Relaxed structures: I4/mmm Pt2Si(100) on Pm-3m NbO(100)

3 cells of Pt2Si(100) on 4 of NbO(100), with [001] along [011]; the film is strained by +0.8% and −0.1% in the plane and −0.3% along its normal. The learned potential PET-MAD placed the film on the substrate, for up to three pairs of terminations. DFT then relaxed up to 6 Å on each side of the interface, with the rest of the substrate held and the rest of the film rigid, and the same atoms of each slab alone.

The interface (36 Nb, 36 O, 36 Pt and 18 Si atoms), relaxed in r2SCAN+rVV10:
126
Lattice="4.2084 4.2084 0 -8.4168 8.4168 0 0 0 35.84" pbc="T T F"
O -0.007 2.11 6.544
O -2.112 4.214 6.543
O 2.096 4.214 6.543
O -4.215 6.318 6.544
O -0.007 6.318 6.544
O -6.321 8.422 6.543
O -2.112 8.422 6.543
O -4.215 10.527 6.544
Nb -2.105 2.116 6.673
Nb 2.103 2.116 6.673
Nb -6.314 6.325 6.673
Nb -2.105 6.325 6.673
Nb -0.005 2.11 8.566
Nb -2.107 4.202 8.566
Nb 2.101 4.202 8.566
Nb -4.213 6.319 8.566
Nb -0.005 6.319 8.566
Nb -6.315 8.41 8.566
Nb -2.107 8.41 8.566
Nb -4.213 10.527 8.566
O -0.004 0.006 8.735
O -4.212 4.214 8.735
O -0.004 4.214 8.735
O -4.212 8.423 8.735
Nb -2.107 2.11 10.831
O -0.005 2.107 10.76
Nb 2.101 2.11 10.831
O -2.115 4.215 10.759
O 2.093 4.215 10.759
Nb -6.316 6.318 10.831
O -4.213 6.315 10.76
Nb -2.107 6.318 10.831
O -0.005 6.315 10.76
O -6.324 8.424 10.759
O -2.115 8.424 10.759
O -4.213 10.524 10.76
Nb -2.111 4.218 12.848
Nb 2.093 4.202 12.842
Nb -6.32 8.417 12.837
Nb -4.216 10.522 12.843
Nb -0.026 2.105 12.857
O -4.213 4.215 12.902
O -0.008 4.21 12.895
O 4.197 4.211 12.903
Nb -4.2 6.321 12.863
Nb -0.002 6.317 12.854
O -4.214 8.422 12.888
Nb -2.11 8.422 12.876
O -2.075 4.221 14.917
O 2.061 4.206 14.946
O 0.001 6.31 14.945
O -6.312 8.407 14.916
O -4.218 10.525 14.917
O -0.029 2.1 15.021
Nb 2.051 2.096 14.991
O -4.197 6.346 14.955
Nb 2.085 6.321 14.995
Nb -2.087 6.362 14.989
O -2.102 8.428 15.003
Nb -2.085 10.5 15.008
O -4.193 4.242 16.682
O -4.146 8.421 16.807
O -4.198 12.59 16.864
Nb 2.07 4.12 17.037
Nb -2.129 4.215 17
Nb -6.301 8.437 16.99
Nb -4.292 10.486 16.988
O -0.015 4.239 17.103
Nb -4.216 6.345 17.097
Nb 0.044 6.37 17.093
Nb -0.135 2.08 17.182
Nb -2.021 8.536 17.216
Pt 2.024 2.09 18.925
Si -2.313 2.877 19.303
Pt -2.69 5.321 19.369
Pt -3.326 10.237 19.433
Pt 2.545 4.847 19.524
Si -5.137 5.511 19.493
Pt -0.564 7.319 19.48
Pt -5.407 7.903 19.523
Si -7.791 8.522 19.631
Si 1.181 3.488 21.215
Pt -1.229 3.8 21.321
Pt 0.855 5.932 21.414
Si -1.586 6.225 21.432
Si -4.351 9.078 21.399
Pt -4.743 11.549 21.446
Pt -4.013 6.607 21.485
Pt -1.956 8.713 21.468
Pt -6.774 9.513 21.528
Pt 0.15 2.458 23.364
Si -2.28 2.764 23.353
Pt 2.245 4.519 23.357
Pt -2.644 5.197 23.404
Si -5.102 5.569 23.399
Pt -0.532 7.319 23.389
Pt -5.444 8.021 23.413
Si -7.92 8.401 23.394
Pt -3.347 10.148 23.393
Pt -1.245 3.826 25.346
Pt 0.862 5.934 25.346
Pt -4.051 6.631 25.346
Pt -1.943 8.739 25.346
Pt -6.856 9.437 25.346
Pt -4.749 11.545 25.346
Si 1.212 3.478 25.355
Si -1.593 6.284 25.355
Si -4.399 9.089 25.355
Pt 0.145 2.408 27.276
Pt 2.282 4.547 27.276
Pt -2.661 5.214 27.276
Pt -0.524 7.353 27.276
Pt -5.466 8.019 27.276
Pt -3.329 10.158 27.276
Si -2.293 2.777 27.397
Si -5.099 5.583 27.397
Si -7.904 8.389 27.397
Pt -1.176 3.892 29.203
Pt 0.799 5.869 29.202
Pt -3.982 6.698 29.203
Pt -2.007 8.675 29.202
Pt -6.787 9.503 29.203
Pt -4.812 11.48 29.202
Si 1.215 3.48 29.282
Si -1.59 6.285 29.282
Si -4.396 9.091 29.282

The strained slab of I4/mmm Pt2Si(100) alone (36 Pt and 18 Si atoms), relaxed in r2SCAN+rVV10:
54
Lattice="4.2084 4.2084 0 -8.4168 8.4168 0 0 0 23.04" pbc="T T F"
Si -2.307 2.753 6.571
Si -5.112 5.559 6.571
Si -7.918 8.364 6.571
Pt 0.063 2.317 6.693
Pt 2.337 4.591 6.693
Pt -2.743 5.123 6.693
Pt -0.469 7.397 6.693
Pt -5.548 7.929 6.693
Pt -3.274 10.203 6.693
Si 1.2 3.454 8.506
Si -1.606 6.26 8.506
Si -4.411 9.066 8.506
Pt -1.236 3.823 8.603
Pt 0.831 5.891 8.602
Pt -4.042 6.629 8.603
Pt -1.975 8.697 8.602
Pt -6.848 9.435 8.603
Pt -4.78 11.502 8.602
Pt 0.148 2.402 10.533
Si -2.307 2.753 10.528
Pt 2.251 4.506 10.533
Pt -2.658 5.208 10.533
Si -5.113 5.558 10.528
Pt -0.554 7.311 10.533
Pt -5.463 8.014 10.533
Si -7.919 8.364 10.528
Pt -3.36 10.117 10.533
Si 1.2 3.455 12.502
Pt -1.258 3.802 12.493
Pt 0.85 5.91 12.493
Si -1.606 6.26 12.502
Pt -4.063 6.608 12.493
Pt -1.956 8.716 12.493
Si -4.411 9.066 12.502
Pt -6.869 9.414 12.493
Pt -4.761 11.521 12.493
Pt 0.132 2.385 14.424
Pt 2.269 4.523 14.423
Pt -2.673 5.19 14.424
Pt -0.536 7.329 14.423
Pt -5.479 7.996 14.424
Pt -3.342 10.135 14.423
Si -2.306 2.754 14.544
Si -5.111 5.559 14.544
Si -7.917 8.365 14.544
Pt 0.786 5.846 16.349
Pt -2.019 8.651 16.349
Pt -4.825 11.457 16.349
Si 1.203 3.456 16.429
Pt -1.189 3.869 16.35
Si -1.603 6.262 16.429
Pt -3.994 6.674 16.35
Si -4.408 9.067 16.429
Pt -6.8 9.48 16.35
